Relaxed point defects in SnSiO3 (P2/c)

Each is one defect in a periodic cell, named by the atoms that it adds and removes. Nearby atoms may have rearranged, and its site needn't be the most stable one. Unless it was free, the lattice is the bulk crystal's, which may come from another functional.

Sb in place of one Sn atom (O72SbSi24Sn23, charge +1), loosely relaxed in r2SCAN:
120
Lattice="6.6861 0 -11.2013 11.4933 -6.9642 -0.0922 -11.4933 -6.9642 0.0922" pbc="T T T"
O -4.778 -6.944 -11.102
O 8.653 -8.687 -10.876
O 8.679 -1.704 -10.859
O 10.952 -10.036 -10.815
O 10.953 -3.067 -10.777
Si 3.487 -11.719 -10.639
Si 3.443 -4.722 -10.636
Sn 14.93 -8.227 -10.082
Si 7.657 -7.633 -10.114
O 14.199 -6.026 -10.081
Sn 3.404 -8.128 -10.013
Si -3.831 -7.647 -10.006
O 2.656 -6.008 -9.998
O 1.306 -8.296 -9.865
O 12.811 -8.346 -9.909
O 4.07 -10.748 -9.461
Si 11.815 -9.559 -9.508
O 3.897 -3.714 -9.454
Si 0.351 -9.526 -9.408
Sn 12.172 -6.077 -9.364
Sn 6.657 -10.703 -9.314
O 8.426 -6.47 -9.331
Sn 0.624 -6.076 -9.261
Sn 7.078 -3.848 -9.274
O -3.055 -6.463 -9.22
O 6.75 -8.553 -9.074
O 6.804 -1.622 -9.06
O 1.193 -10.75 -8.757
O 1.127 -3.84 -8.747
O 10.704 -8.958 -8.47
O -0.721 -8.873 -8.355
O 8.917 -3.831 -8.075
O 8.914 -10.95 -8.002
O 3.182 -8.512 -7.793
O 3.217 -1.576 -7.775
Sn 3.021 -10.716 -7.54
O 13.058 -6.438 -7.535
Sn 9.382 -6.125 -7.534
Sb -2.293 -6.033 -7.478
Sn 2.968 -3.776 -7.526
Si 9.672 -9.63 -7.396
O 1.496 -6.445 -7.432
O 6.051 -10.649 -7.296
Si -1.805 -9.527 -7.321
O 6.185 -3.681 -7.301
O 8.645 -8.444 -6.995
O -2.826 -8.316 -6.925
Sn -4.98 -8.372 -6.77
Sn 6.563 -8.189 -6.81
Si 13.851 -7.614 -6.801
O 7.357 -6.019 -6.783
Si 2.337 -7.598 -6.705
O -4.148 -5.97 -6.722
Si 6.557 -11.661 -6.137
Si 6.609 -4.734 -6.126
O -0.935 -9.989 -6.016
O -0.904 -3.1 -6.02
O 1.378 -1.733 -5.956
O 1.387 -8.679 -5.915
O 3.337 -6.934 -5.617
O 3.337 -0.016 -5.587
O 5.313 -12.244 -5.285
O 5.314 -5.242 -5.29
O 7.574 -10.825 -5.172
O 7.613 -3.887 -5.148
Si 0.11 -2.23 -5.063
Si 0.107 -9.177 -5.043
O 10.836 -7.896 -4.547
Si 4.336 -6.307 -4.504
Sn 11.621 -5.71 -4.478
O -0.638 -7.886 -4.386
Si -7.157 -6.335 -4.397
Sn 0.128 -5.694 -4.336
O 9.513 -5.559 -4.322
O -1.995 -5.536 -4.343
O 0.576 -10.216 -3.888
Si 8.515 -4.37 -3.864
O 0.582 -3.224 -3.871
Sn 8.823 -7.834 -3.776
O 5.134 -7.482 -3.772
Si -2.986 -4.361 -3.821
Sn 3.681 -10.149 -3.666
Sn -2.683 -7.868 -3.666
O -6.355 -7.502 -3.66
Sn 3.689 -3.175 -3.647
O 3.502 -12.358 -3.421
O 3.503 -5.38 -3.422
O -2.192 -3.115 -3.151
O -2.186 -10.079 -3.114
O -4.036 -5.031 -2.757
O 7.445 -5.024 -2.813
O 5.555 -10.11 -2.484
O 5.56 -3.134 -2.432
O -0.104 -12.343 -2.168
O -0.183 -5.355 -2.174
Sn -0.294 -10.149 -1.953
Sn 6.036 -7.856 -1.951
O 9.773 -7.506 -1.968
Sn -0.336 -3.142 -1.944
Sn -5.447 -7.86 -1.842
O -1.814 -7.456 -1.847
Si 6.366 -4.376 -1.765
O 2.749 -10.201 -1.744
Si -5.127 -4.382 -1.719
O 2.769 -3.231 -1.723
O -6.115 -5.583 -1.262
O 5.372 -5.581 -1.33
O 3.994 -7.903 -1.214
Si 10.534 -6.323 -1.214
Sn 3.262 -5.726 -1.214
O -7.479 -7.898 -1.099
Si -1.003 -6.302 -1.103
Sn -8.227 -5.72 -1.128
Si 3.23 -9.192 -0.568
Si 3.254 -2.224 -0.553
O -4.23 -10.856 -0.38
O -4.244 -3.886 -0.426
O -1.957 -12.245 -0.344
O -1.96 -5.262 -0.269
O 0.018 -6.968 -0.039

Sb in place of one Sn atom (O72SbSi24Sn23, charge -1), loosely relaxed in r2SCAN:
120
Lattice="6.6861 0 -11.2013 11.4933 -6.9642 -0.0922 -11.4933 -6.9642 0.0922" pbc="T T T"
O 6.669 -6.924 -11.165
O -4.787 -6.966 -11.095
O 8.651 -8.632 -10.85
O 8.641 -1.737 -10.872
O 10.9 -10.029 -10.801
O 10.947 -3.064 -10.778
Si 3.443 -4.712 -10.663
Si 3.425 -11.702 -10.617
Sn 14.919 -8.227 -10.087
Si 7.666 -7.583 -10.074
O 12.807 -8.343 -9.977
Sn 3.45 -8.204 -10
Si -3.811 -7.63 -9.981
O 2.694 -6.017 -10.042
O 14.167 -6.022 -10.046
O 1.344 -8.351 -9.859
O 3.9 -10.667 -9.463
Si 11.805 -9.54 -9.536
O 3.895 -3.707 -9.471
Si 0.346 -9.538 -9.401
Sn 12.133 -6.08 -9.356
Sn 7.044 -10.736 -9.275
O 8.447 -6.417 -9.313
Sn 0.634 -6.068 -9.347
O -3.013 -6.47 -9.241
Sn 7.039 -3.809 -9.224
O 6.822 -8.535 -9.019
O 6.826 -1.594 -9.015
O 1.114 -3.816 -8.768
O 1.129 -10.783 -8.718
O 10.754 -8.873 -8.469
O -0.734 -8.877 -8.363
O 8.904 -10.797 -8.095
O 8.918 -3.833 -8.058
O 3.199 -8.535 -7.778
O 3.172 -1.593 -7.807
Sn 2.949 -3.808 -7.558
Sn 2.998 -10.721 -7.533
O 13.004 -6.471 -7.527
O 1.584 -6.412 -7.5
Sn 9.386 -6.087 -7.501
Si 9.698 -9.554 -7.42
Sn -2.098 -6.085 -7.439
O 6.139 -10.675 -7.339
Si -1.787 -9.544 -7.3
O 6.163 -3.714 -7.28
O -2.794 -8.357 -6.855
O 8.697 -8.372 -6.949
Sn 6.587 -8.228 -6.805
Si 13.845 -7.625 -6.818
O 7.358 -6.038 -6.762
Sn -4.897 -8.216 -6.716
Si 2.359 -7.573 -6.727
O -4.13 -6.021 -6.709
Si 6.611 -11.691 -6.166
Si 6.621 -4.742 -6.11
O -0.876 -3.097 -6.071
O -0.882 -10.012 -6.023
O 1.377 -8.618 -5.929
O 1.408 -1.729 -5.912
O -8.1 -6.964 -5.584
O 3.373 -6.928 -5.638
O 5.336 -12.209 -5.301
O 7.631 -10.842 -5.203
O 5.343 -5.244 -5.241
O 7.666 -3.926 -5.149
Si 0.116 -2.253 -5.073
Si 0.133 -9.181 -5.039
O 10.819 -7.928 -4.571
Si -7.137 -6.317 -4.457
Si 4.344 -6.315 -4.493
O -0.642 -7.916 -4.361
Sn 11.724 -5.859 -4.393
Sn 0.123 -5.719 -4.351
O 9.555 -5.603 -4.264
O -1.973 -5.546 -4.248
O 0.647 -10.197 -3.889
Si 8.56 -4.392 -3.851
O 0.563 -3.273 -3.898
Sn 8.815 -7.795 -3.765
O 5.125 -7.497 -3.755
Si -2.97 -4.347 -3.811
O -6.365 -7.459 -3.658
Sn 3.64 -10.115 -3.603
Sn -2.68 -7.891 -3.625
Sn 3.716 -3.156 -3.636
O 3.483 -12.343 -3.494
O 3.483 -5.396 -3.431
O -2.177 -3.094 -3.151
O -2.154 -10.086 -3.118
O -4.052 -4.981 -2.775
O 7.47 -5.04 -2.811
O 5.526 -3.198 -2.486
O 5.5 -10.121 -2.422
O -0.119 -5.364 -2.154
O -0.114 -12.255 -2.063
O 9.768 -7.442 -1.965
Sn -0.307 -3.133 -1.959
Sn -0.195 -10.07 -1.945
Sn 6.025 -7.889 -1.929
O 2.601 -10.086 -1.771
Sn -5.478 -7.644 -1.773
O -1.801 -7.438 -1.818
Sb -9.001 -6.355 -1.779
Si 6.347 -4.401 -1.802
Si -5.16 -4.411 -1.7
O 2.759 -3.297 -1.707
O 5.37 -5.621 -1.353
O -6.049 -5.664 -1.271
O 4.006 -7.915 -1.191
Si 10.511 -6.283 -1.158
Sn 3.252 -5.739 -1.242
O -7.555 -7.918 -1.128
Si -0.986 -6.277 -1.091
Si 3.193 -9.19 -0.567
Si 3.222 -2.263 -0.553
O -4.276 -10.879 -0.401
O -4.256 -3.865 -0.429
O -1.983 -12.248 -0.254
O -1.95 -5.193 -0.323

Sb in place of one Sn atom (O72SbSi24Sn23, atomic moments summing to 0.5 μB), loosely relaxed in r2SCAN:
120
Lattice="6.6861 0 -11.2013 11.4933 -6.9642 -0.0922 -11.4933 -6.9642 0.0922" pbc="T T T"
O 6.694 -13.914 -11.188
O 8.638 -8.708 -10.911
O 8.633 -1.735 -10.872
O 10.967 -10.004 -10.775
O 10.932 -3.099 -10.757
Si 3.425 -4.749 -10.66
Si 3.435 -11.695 -10.632
Sn 14.959 -8.194 -10.05
Si 7.682 -7.627 -10.119
O 14.175 -6.016 -10.073
Sn 3.465 -8.227 -9.954
Si -3.813 -7.614 -9.999
O 2.699 -6.034 -9.975
O 1.358 -8.381 -9.851
O 12.854 -8.345 -9.923
O 3.896 -10.666 -9.467
Si 11.848 -9.536 -9.483
O 3.891 -3.695 -9.516
Si 0.35 -9.562 -9.394
O 8.496 -6.471 -9.379
Sn 12.14 -6.088 -9.355
Sn 7.059 -10.758 -9.282
O -2.981 -6.455 -9.285
Sn 0.655 -6.083 -9.269
Sn 7.024 -3.772 -9.256
O 6.837 -8.559 -9.051
O 6.827 -1.567 -9.018
O 1.134 -10.809 -8.711
O 1.139 -3.824 -8.718
O -0.72 -8.891 -8.351
O 10.773 -8.876 -8.438
O 8.919 -10.797 -8.09
O 8.894 -3.828 -8.078
O 3.201 -8.554 -7.755
O 3.213 -1.574 -7.757
Sn 3.018 -3.785 -7.559
Sn 2.996 -10.757 -7.531
O 13.035 -6.454 -7.534
Sn -2.085 -6.083 -7.467
Sn 9.368 -6.088 -7.544
Si 9.697 -9.548 -7.402
O 1.552 -6.457 -7.437
O 6.147 -10.675 -7.348
Si -1.798 -9.553 -7.311
O 6.114 -3.7 -7.327
O 8.685 -8.365 -6.957
O -2.788 -8.352 -6.863
Sn 6.575 -8.231 -6.852
Si 13.842 -7.613 -6.789
O -4.113 -6.022 -6.755
O 7.328 -6.023 -6.835
Sn -4.891 -8.197 -6.722
Si 2.352 -7.619 -6.692
Si 6.618 -11.707 -6.19
Si 6.583 -4.737 -6.171
O -0.91 -10.045 -6.025
O -0.909 -3.073 -6.021
O 1.381 -8.69 -5.911
O 1.384 -1.722 -5.917
O 3.323 -13.906 -5.592
O 3.343 -6.972 -5.587
O 5.358 -12.275 -5.344
O 5.306 -5.245 -5.302
O 7.617 -10.865 -5.199
O 7.612 -3.916 -5.192
Si 0.101 -9.201 -5.046
Si 0.109 -2.234 -5.045
O 10.842 -7.914 -4.49
Si 4.344 -6.306 -4.502
O -0.665 -7.911 -4.413
Si -7.153 -6.288 -4.427
Sn 0.108 -5.72 -4.378
Sn 11.639 -5.721 -4.405
O 9.508 -5.577 -4.314
O -2.005 -5.581 -4.241
O 0.563 -10.213 -3.866
Si 8.497 -4.383 -3.894
O 0.577 -3.259 -3.877
Sn 8.82 -7.831 -3.759
O 5.164 -7.458 -3.758
Si -3.003 -4.38 -3.806
Sn 3.667 -10.049 -3.657
Sn -2.694 -7.84 -3.686
Sn 3.68 -3.153 -3.665
O -6.444 -7.47 -3.614
O 3.555 -12.206 -3.506
O 3.498 -5.371 -3.436
O -2.218 -10.086 -3.137
O -2.209 -3.139 -3.127
O -4.101 -5.037 -2.781
O 7.413 -5.028 -2.849
O 5.546 -10.078 -2.488
O 5.546 -3.12 -2.456
O -0.146 -5.379 -2.169
O -0.153 -12.309 -2.131
Sn -0.366 -10.114 -1.937
Sn 6.035 -7.852 -1.928
O -1.788 -7.481 -1.864
O 9.716 -7.466 -1.934
Sn -0.331 -3.174 -1.946
Sn -5.458 -7.846 -1.834
Si 6.339 -4.378 -1.799
O 2.786 -10.306 -1.709
Si -5.195 -4.394 -1.748
O 2.791 -3.187 -1.734
O -6.226 -5.603 -1.377
O 5.344 -5.581 -1.358
O 3.958 -7.947 -1.263
Sb -8.314 -5.806 -1.268
Si 10.5 -6.3 -1.175
Sn 3.237 -5.737 -1.245
Si -0.997 -6.315 -1.11
O -7.437 -7.866 -0.945
Si 3.235 -9.235 -0.562
Si 3.247 -2.222 -0.517
O -4.266 -10.864 -0.416
O -4.324 -3.966 -0.432
O -1.975 -12.215 -0.292
O -1.985 -5.258 -0.331
O -0.001 -6.966 -0.01

Sb in place of one Sn atom (O72SbSi24Sn23, charge +1), relaxed in HSE06:
120
Lattice="6.6861 0 -11.2013 11.4933 -6.9642 -0.0922 -11.4933 -6.9642 0.0922" pbc="T T T"
O -4.781 -6.947 -11.1
O 8.647 -8.683 -10.886
O 8.677 -1.694 -10.864
O 10.948 -10.025 -10.812
O 10.951 -3.051 -10.776
Si 3.486 -11.725 -10.64
Si 3.445 -4.724 -10.632
Sn 14.915 -8.227 -10.081
Si 7.656 -7.633 -10.118
O 14.206 -6.026 -10.072
Sn 3.39 -8.121 -10.017
Si -3.833 -7.643 -10.005
O 2.665 -6.008 -9.988
O 1.301 -8.283 -9.863
O 12.803 -8.337 -9.906
O 4.066 -10.755 -9.465
Si 11.813 -9.553 -9.508
O 3.904 -3.716 -9.457
Si 0.352 -9.516 -9.41
Sn 12.183 -6.072 -9.352
Sn 6.635 -10.687 -9.33
O 8.426 -6.471 -9.34
Sn 7.087 -3.836 -9.27
O -3.059 -6.456 -9.222
Sn 0.637 -6.064 -9.245
O 6.747 -8.545 -9.078
O 6.811 -1.617 -9.057
O 1.198 -10.738 -8.768
O 1.133 -3.827 -8.753
O 10.705 -8.964 -8.466
O -0.717 -8.873 -8.357
O 8.916 -3.817 -8.069
O 8.926 -10.951 -7.994
O 3.18 -8.502 -7.792
O 3.211 -1.57 -7.77
Sn 3.01 -10.701 -7.542
O 13.053 -6.438 -7.523
Sn 9.371 -6.12 -7.549
Sb -2.306 -6.012 -7.478
Sn 2.969 -3.766 -7.538
Si 9.679 -9.632 -7.391
O 1.503 -6.438 -7.423
O 6.049 -10.651 -7.302
Si -1.801 -9.517 -7.322
O 6.186 -3.681 -7.299
O 8.651 -8.448 -6.997
O -2.826 -8.315 -6.926
Sn -4.964 -8.377 -6.759
Sn 6.576 -8.195 -6.799
Si 13.849 -7.612 -6.795
O 7.35 -6.023 -6.793
Si 2.338 -7.594 -6.702
O -4.148 -5.965 -6.738
Si 6.558 -11.663 -6.148
Si 6.606 -4.74 -6.132
O -0.93 -9.978 -6.02
O -0.895 -3.089 -6.016
O 1.391 -8.672 -5.909
O 1.383 -1.727 -5.94
O 3.34 -6.937 -5.615
O 3.342 -0.016 -5.589
O 5.316 -12.253 -5.303
O 5.31 -5.247 -5.302
O 7.571 -10.838 -5.174
O 7.607 -3.9 -5.15
Si 0.114 -2.226 -5.055
Si 0.109 -9.172 -5.043
O 10.841 -7.896 -4.536
Si 4.338 -6.309 -4.507
Sn 11.607 -5.713 -4.481
O -0.636 -7.888 -4.382
Si -7.149 -6.338 -4.405
Sn 0.113 -5.702 -4.343
O 9.503 -5.568 -4.324
O -2.001 -5.543 -4.335
O 0.572 -10.212 -3.891
Si 8.51 -4.377 -3.868
O 0.582 -3.221 -3.867
Sn 8.833 -7.844 -3.76
O 5.141 -7.481 -3.782
Si -2.99 -4.369 -3.823
Sn 3.684 -10.16 -3.656
Sn -2.67 -7.871 -3.66
O -6.345 -7.503 -3.671
Sn 3.689 -3.187 -3.631
O 3.511 -12.365 -3.429
O 3.51 -5.387 -3.424
O -2.193 -3.126 -3.156
O -2.186 -10.09 -3.124
O -4.041 -5.028 -2.76
O 7.443 -5.022 -2.815
O 5.555 -10.117 -2.475
O 5.56 -3.141 -2.427
O -0.113 -12.351 -2.168
O -0.189 -5.363 -2.171
Sn -0.3 -10.155 -1.96
Sn 6.022 -7.862 -1.959
O 9.769 -7.511 -1.954
Sn -0.342 -3.154 -1.951
Sn -5.457 -7.864 -1.851
O -1.819 -7.462 -1.837
Si 6.368 -4.381 -1.765
O 2.755 -10.201 -1.741
Si -5.126 -4.387 -1.717
O 2.766 -3.229 -1.715
O -6.112 -5.587 -1.263
O 5.377 -5.585 -1.331
O 3.988 -7.904 -1.217
Si 10.533 -6.327 -1.211
Sn 3.273 -5.73 -1.211
O -7.484 -7.896 -1.107
Si -1.006 -6.307 -1.1
Sn -8.215 -5.721 -1.133
Si 3.228 -9.19 -0.569
Si 3.253 -2.217 -0.554
O -4.225 -10.866 -0.384
O -4.239 -3.899 -0.428
O -1.955 -12.252 -0.337
O -1.96 -5.27 -0.262
O 0.015 -6.967 -0.036

Sb in place of one Sn atom (O72SbSi24Sn23, atomic moments summing to 0.6 μB), relaxed in HSE06:
120
Lattice="6.6861 0 -11.2013 11.4933 -6.9642 -0.0922 -11.4933 -6.9642 0.0922" pbc="T T T"
O 6.672 -6.966 -11.187
O -4.758 -6.939 -11.091
O 8.635 -8.675 -10.878
O 10.938 -10.02 -10.783
O 10.952 -3.068 -10.792
O 8.688 -1.679 -10.847
Si 3.465 -4.727 -10.653
Si 3.489 -11.733 -10.638
Sn 14.952 -8.226 -10.065
Si 7.653 -7.63 -10.087
O 14.198 -6.035 -10.084
Sn 3.399 -8.1 -10.014
Si -3.796 -7.603 -9.975
O 2.763 -6.013 -9.956
O 12.837 -8.357 -9.929
O 1.324 -8.326 -9.888
O 4.062 -10.776 -9.457
Si 11.833 -9.547 -9.499
O 3.903 -3.671 -9.506
Si 0.374 -9.547 -9.432
Sn 12.183 -6.083 -9.359
Sn 6.721 -10.724 -9.257
O 8.438 -6.469 -9.329
O -2.996 -6.417 -9.232
Sn 0.574 -6.029 -9.249
Sn 7.025 -3.758 -9.229
O 6.774 -8.556 -9.041
O 6.844 -1.547 -9.005
O 1.209 -10.779 -8.79
O 1.126 -3.832 -8.736
O 10.747 -8.912 -8.456
O -0.684 -8.921 -8.364
O 8.952 -10.887 -8.08
O 8.889 -3.803 -8.038
O 3.184 -8.509 -7.789
O 3.207 -1.584 -7.766
Sn 3.03 -10.705 -7.56
Sn 3.028 -3.789 -7.561
O 13.041 -6.465 -7.53
Sn 9.359 -6.076 -7.536
Sb -2.081 -5.939 -7.546
Si 9.696 -9.596 -7.411
O 1.496 -6.453 -7.444
O 6.038 -10.588 -7.261
Si -1.78 -9.518 -7.316
O 6.078 -3.808 -7.348
O 8.665 -8.439 -6.974
O -2.725 -8.267 -6.921
O -4.466 -6.029 -6.884
Sn 6.579 -8.207 -6.783
Si 13.849 -7.624 -6.793
Sn -4.839 -8.15 -6.674
Si 2.332 -7.596 -6.712
O 7.372 -6.047 -6.75
Si 6.478 -11.711 -6.166
Si 6.581 -4.759 -6.147
O -0.908 -10.003 -6.017
O -0.887 -3.1 -6.042
O 1.396 -8.678 -5.909
O 1.396 -1.734 -5.913
O 14.835 -6.963 -5.694
O 3.323 -6.934 -5.615
O 5.314 -5.271 -5.265
O 5.234 -12.143 -5.21
O 7.615 -10.976 -5.242
O 7.593 -3.907 -5.176
Si 0.11 -2.243 -5.061
Si 0.121 -9.189 -5.041
O 10.835 -7.917 -4.535
Si 4.321 -6.321 -4.496
Sn 11.598 -5.723 -4.487
O -0.614 -7.905 -4.372
Si -7.2 -6.306 -4.38
Sn 0.15 -5.712 -4.321
O 9.497 -5.575 -4.331
O -1.956 -5.589 -4.206
O 0.585 -10.225 -3.884
Si 8.497 -4.378 -3.896
O 0.561 -3.253 -3.878
Sn 8.83 -7.852 -3.755
O 5.098 -7.506 -3.763
Si -2.99 -4.404 -3.835
Sn -2.645 -7.83 -3.672
O -6.372 -7.466 -3.667
Sn 3.647 -10.17 -3.644
Sn 3.704 -3.194 -3.628
O 3.415 -12.377 -3.403
O 3.49 -5.396 -3.415
O -2.215 -3.135 -3.186
O -2.188 -10.1 -3.147
O -4.062 -5.029 -2.775
O 7.438 -5.022 -2.832
O 5.542 -10.108 -2.472
O 5.557 -3.144 -2.428
O -0.114 -12.363 -2.171
O -0.105 -5.385 -2.146
Sn -0.331 -10.167 -1.965
Sn 6.011 -7.87 -1.954
Sn -0.352 -3.17 -1.951
Sn -5.468 -7.828 -1.853
O 9.783 -7.524 -1.949
O -1.788 -7.459 -1.839
Si 6.372 -4.383 -1.773
O 2.753 -10.207 -1.71
Si -5.141 -4.388 -1.733
O 2.755 -3.223 -1.715
O -6.137 -5.593 -1.329
O 5.377 -5.584 -1.339
O 3.986 -7.903 -1.192
Si 10.543 -6.337 -1.2
Sn 3.276 -5.719 -1.19
O -7.492 -7.898 -1.109
Si -0.981 -6.304 -1.096
Sn -8.227 -5.724 -1.089
Si 3.222 -9.187 -0.546
Si 3.247 -2.217 -0.549
O -4.215 -10.878 -0.395
O -4.263 -3.931 -0.431
O -1.952 -12.264 -0.336
O -1.943 -5.218 -0.329

Sb in place of one Sn atom (O72SbSi24Sn23, charge -1), relaxed in HSE06:
120
Lattice="6.6861 0 -11.2013 11.4933 -6.9642 -0.0922 -11.4933 -6.9642 0.0922" pbc="T T T"
O -4.75 -6.931 -11.068
O 6.655 -6.929 -11.138
O 8.637 -8.624 -10.884
O 10.925 -10.001 -10.761
O 10.936 -3.099 -10.822
O 8.702 -1.651 -10.83
Si 3.486 -4.739 -10.66
Si 3.48 -11.745 -10.646
Si 7.665 -7.593 -10.063
O 14.19 -6.064 -10.124
O 1.37 -8.411 -9.963
O 12.894 -8.403 -9.952
Sn 15.006 -8.252 -10.024
Sn 3.42 -8.095 -10.031
Si -3.787 -7.582 -9.936
O 2.888 -6.041 -9.949
O 4.012 -10.793 -9.459
Si 0.403 -9.592 -9.485
Si 11.847 -9.539 -9.491
O 3.88 -3.649 -9.518
Sn 12.197 -6.107 -9.376
O 8.466 -6.428 -9.325
Sn 6.946 -10.749 -9.199
O -2.996 -6.398 -9.192
Sn 7.036 -3.737 -9.225
Sn 0.355 -6.03 -9.137
O 6.836 -8.538 -9.004
O 6.857 -1.548 -8.978
O 1.19 -10.844 -8.817
O 1.074 -3.842 -8.693
O 10.798 -8.824 -8.455
O -0.63 -8.943 -8.404
O 8.969 -10.756 -8.182
O 8.879 -3.749 -8.025
O 3.182 -8.53 -7.792
O 3.226 -1.609 -7.741
Sn 3.037 -10.72 -7.596
Sn 3.001 -3.853 -7.583
O 13.049 -6.493 -7.547
O 1.533 -6.445 -7.459
Sn 9.374 -6.057 -7.518
Si 9.721 -9.528 -7.442
Sb -2.088 -5.988 -7.424
O 6.048 -3.874 -7.376
Si -1.738 -9.482 -7.346
O 6.092 -10.554 -7.247
O -2.633 -8.187 -6.958
O 8.709 -8.372 -6.947
O -4.927 -6.117 -6.897
Sn 6.594 -8.227 -6.792
Si 13.872 -7.628 -6.788
Si 2.346 -7.599 -6.725
O 7.4 -6.05 -6.734
Sn -4.819 -8.171 -6.615
Si 6.381 -11.73 -6.152
Si 6.585 -4.772 -6.153
O -0.87 -3.077 -6.08
O -0.895 -9.979 -6.032
O 1.401 -8.66 -5.899
O 1.422 -1.719 -5.877
O 3.363 -13.887 -5.62
O 3.345 -6.941 -5.626
O 7.61 -11.093 -5.262
O 5.332 -5.279 -5.246
O 7.601 -3.906 -5.194
O 5.149 -11.989 -5.096
Si 0.117 -2.247 -5.069
Si 0.133 -9.187 -5.039
O 10.846 -7.93 -4.521
Si 4.33 -6.333 -4.496
Sn 11.623 -5.716 -4.467
Si -7.234 -6.258 -4.353
O -0.594 -7.911 -4.348
Sn 0.196 -5.705 -4.304
O 9.52 -5.56 -4.338
O -1.904 -5.589 -4.154
O 0.581 -10.246 -3.895
Si 8.507 -4.37 -3.912
O 0.549 -3.287 -3.902
Sn 8.843 -7.851 -3.751
O 5.103 -7.517 -3.759
Si -2.983 -4.427 -3.845
Sn -2.622 -7.804 -3.659
O -6.355 -7.416 -3.693
Sn 3.62 -10.202 -3.623
Sn 3.699 -3.207 -3.622
O 3.336 -12.401 -3.361
O 3.487 -5.409 -3.418
O -2.225 -3.132 -3.218
O -2.189 -10.091 -3.15
O 7.443 -5.024 -2.859
O -4.043 -5.039 -2.767
O 5.54 -10.12 -2.461
O 5.544 -3.163 -2.445
O -0.103 -12.363 -2.161
O -0.036 -5.389 -2.131
Sn -0.327 -10.169 -1.957
Sn 6.024 -7.896 -1.959
Sn -0.345 -3.173 -1.959
Sn -5.471 -7.8 -1.864
O 9.799 -7.524 -1.941
O -1.77 -7.427 -1.824
Si 6.374 -4.394 -1.796
O 2.731 -10.201 -1.681
Si -5.135 -4.403 -1.736
O 2.714 -3.2 -1.727
O -6.133 -5.617 -1.377
O 5.391 -5.606 -1.364
O 3.995 -7.903 -1.19
Si 10.554 -6.335 -1.184
Sn 3.303 -5.741 -1.181
O -7.495 -7.905 -1.123
Si -0.956 -6.272 -1.086
Sn -8.202 -5.743 -0.997
Si 3.233 -2.216 -0.554
Si 3.217 -9.176 -0.535
O -4.217 -10.897 -0.42
O -1.904 -5.132 -0.38
O -4.272 -3.961 -0.426
O -1.95 -12.257 -0.345
